Relaxed structures from a DFT study of these cases:
- Nb (Im-3m)
- pseudomorphic Nb on Al(100)

They can include metastable forms and reference structures, such as a clean host or a free molecule. Learned potentials proposed many of the starting structures, and made any amorphous part.

Whole layers (Al9Nb), relaxed in r2SCAN+rVV10 with the first 2 atoms held:
10
Lattice="2.821 0 0 0 2.821 0 0 0 38" pbc="T T F"
Al 0 0 2
Al 1.411 1.411 3.995
Al 0 0 5.988
Al 1.411 1.411 7.972
Al 0 0 9.966
Al 1.411 1.411 11.949
Al 0 0 13.928
Al 1.411 1.411 15.945
Al 0 0 18.012
Nb 1.411 1.411 19.968

Whole layers (Al9Nb), relaxed in PBEsol with the first 2 atoms held:
10
Lattice="2.8386 0 0 0 2.8386 0 0 0 38.2364" pbc="T T F"
Al 0 0 2.012
Al 1.419 1.419 4.02
Al 0 0 6.021
Al 1.419 1.419 8.012
Al 0 0 10.015
Al 1.419 1.419 12.005
Al 0 0 13.992
Al 1.419 1.419 16.022
Al 0 0 18.101
Nb 1.419 1.419 20.027

Whole layers (Al9Nb), relaxed in rev-vdW-DF2 with the first 2 atoms held:
10
Lattice="2.8594 0 0 0 2.8594 0 0 0 38.5172" pbc="T T F"
Al 0 0 2.027
Al 1.43 1.43 4.049
Al 0 0 6.064
Al 1.43 1.43 8.068
Al 0 0 10.085
Al 1.43 1.43 12.087
Al 0 0 14.086
Al 1.43 1.43 16.132
Al 0 0 18.229
Nb 1.43 1.43 20.167

Whole layers (Al9Nb), relaxed in RPBE with the first 2 atoms held:
10
Lattice="2.8748 0 0 0 2.8748 0 0 0 38.725" pbc="T T F"
Al 0 0 2.038
Al 1.437 1.437 4.071
Al 0 0 6.099
Al 1.437 1.437 8.115
Al 0 0 10.144
Al 1.437 1.437 12.159
Al 0 0 14.17
Al 1.437 1.437 16.225
Al 0 0 18.333
Nb 1.437 1.437 20.289

Whole layers (Al9Nb2), relaxed in r2SCAN+rVV10 with the first 2 atoms held:
11
Lattice="2.821 0 0 0 2.821 0 0 0 38" pbc="T T F"
Al 0 0 2
Al 1.411 1.411 3.995
Al 0 0 5.992
Al 1.411 1.411 7.977
Al 0 0 9.98
Al 1.411 1.411 11.965
Al 0 0 13.956
Al 1.411 1.411 15.971
Al 0 0 18.026
Nb 1.411 1.411 20.083
Nb 0 0 22.373

Whole layers (Al9Nb2), relaxed in PBEsol with the first 2 atoms held:
11
Lattice="2.8386 0 0 0 2.8386 0 0 0 38.2364" pbc="T T F"
Al 0 0 2.012
Al 1.419 1.419 4.02
Al 0 0 6.025
Al 1.419 1.419 8.019
Al 0 0 10.03
Al 1.419 1.419 12.022
Al 0 0 14.019
Al 1.419 1.419 16.041
Al 0 0 18.11
Nb 1.419 1.419 20.141
Nb 0 0 22.377

Whole layers (Al9Nb2), relaxed in rev-vdW-DF2 with the first 2 atoms held:
11
Lattice="2.8594 0 0 0 2.8594 0 0 0 38.5172" pbc="T T F"
Al 0 0 2.027
Al 1.43 1.43 4.049
Al 0 0 6.066
Al 1.43 1.43 8.07
Al 0 0 10.093
Al 1.43 1.43 12.094
Al 0 0 14.101
Al 1.43 1.43 16.136
Al 0 0 18.218
Nb 1.43 1.43 20.257
Nb 0 0 22.506

Whole layers (Al9Nb2), relaxed in RPBE with the first 2 atoms held:
11
Lattice="2.8748 0 0 0 2.8748 0 0 0 38.725" pbc="T T F"
Al 0 0 2.038
Al 1.437 1.437 4.071
Al 0 0 6.101
Al 1.437 1.437 8.119
Al 0 0 10.155
Al 1.437 1.437 12.171
Al 0 0 14.192
Al 1.437 1.437 16.238
Al 0 0 18.333
Nb 1.437 1.437 20.394
Nb 0 0 22.67

Whole layers (Al9Nb3), relaxed in r2SCAN+rVV10 with the first 2 atoms held:
12
Lattice="2.821 0 0 0 2.821 0 0 0 38" pbc="T T F"
Al 0 0 2
Al 1.411 1.411 3.995
Al 0 0 5.988
Al 1.411 1.411 7.971
Al 0 0 9.971
Al 1.411 1.411 11.952
Al 0 0 13.933
Al 1.411 1.411 15.954
Al 0 0 17.986
Nb 1.411 1.411 20.015
Nb 0 0 22.442
Nb 1.41 1.41 24.707

Whole layers (Al9Nb3), relaxed in PBEsol with the first 2 atoms held:
12
Lattice="2.8386 0 0 0 2.8386 0 0 0 38.2364" pbc="T T F"
Al 0 0 2.012
Al 1.419 1.419 4.02
Al 0 0 6.021
Al 1.419 1.419 8.011
Al 0 0 10.019
Al 1.419 1.419 12.006
Al 0 0 13.993
Al 1.419 1.419 16.025
Al 0 0 18.069
Nb 1.419 1.419 20.07
Nb 0 0 22.448
Nb 1.419 1.419 24.655

Whole layers (Al9Nb3), relaxed in rev-vdW-DF2 with the first 2 atoms held:
12
Lattice="2.8594 0 0 0 2.8594 0 0 0 38.5172" pbc="T T F"
Al 0 0 2.027
Al 1.43 1.43 4.049
Al 0 0 6.062
Al 1.43 1.43 8.062
Al 0 0 10.08
Al 1.43 1.43 12.075
Al 0 0 14.071
Al 1.43 1.43 16.116
Al 0 0 18.171
Nb 1.43 1.43 20.181
Nb 0 0 22.57
Nb 1.43 1.43 24.793

Whole layers (Al9Nb3), relaxed in RPBE with the first 2 atoms held:
12
Lattice="2.8748 0 0 0 2.8748 0 0 0 38.725" pbc="T T F"
Al 0 0 2.038
Al 1.437 1.437 4.071
Al 0 0 6.096
Al 1.437 1.437 8.109
Al 0 0 10.139
Al 1.437 1.437 12.147
Al 0 0 14.156
Al 1.437 1.437 16.21
Al 0 0 18.279
Nb 1.437 1.437 20.311
Nb 0 0 22.738
Nb 1.437 1.437 24.987

Whole layers (Al9Nb), relaxed in r2SCAN+rVV10 with the first 2 atoms held:
10
Lattice="2.821 0 0 0 2.821 0 0 0 38" pbc="T T F"
Al 0 0 2
Al 1.411 1.411 3.995
Al 0 0 5.975
Al 1.411 1.411 7.961
Al 0 0 9.938
Al 1.411 1.411 11.904
Al 0 0 13.896
Al 1.411 1.411 15.937
Nb 0 0 18.001
Al 1.411 1.411 20.053

Whole layers (Al9Nb), relaxed in PBEsol with the first 2 atoms held:
10
Lattice="2.8386 0 0 0 2.8386 0 0 0 38.2364" pbc="T T F"
Al 0 0 2.012
Al 1.419 1.419 4.02
Al 0 0 6.007
Al 1.419 1.419 8.005
Al 0 0 9.99
Al 1.419 1.419 11.964
Al 0 0 13.97
Al 1.419 1.419 16.024
Nb 0 0 18.058
Al 1.419 1.419 20.075

Whole layers (Al9Nb), relaxed in rev-vdW-DF2 with the first 2 atoms held:
10
Lattice="2.8594 0 0 0 2.8594 0 0 0 38.5172" pbc="T T F"
Al 0 0 2.027
Al 1.43 1.43 4.049
Al 0 0 6.047
Al 1.43 1.43 8.059
Al 0 0 10.056
Al 1.43 1.43 12.038
Al 0 0 14.059
Al 1.43 1.43 16.126
Nb 0 0 18.167
Al 1.43 1.43 20.203

Whole layers (Al9Nb), relaxed in RPBE with the first 2 atoms held:
10
Lattice="2.8748 0 0 0 2.8748 0 0 0 38.725" pbc="T T F"
Al 0 0 2.038
Al 1.437 1.437 4.071
Al 0 0 6.082
Al 1.437 1.437 8.105
Al 0 0 10.114
Al 1.437 1.437 12.111
Al 0 0 14.142
Al 1.437 1.437 16.22
Nb 0 0 18.285
Al 1.437 1.437 20.338
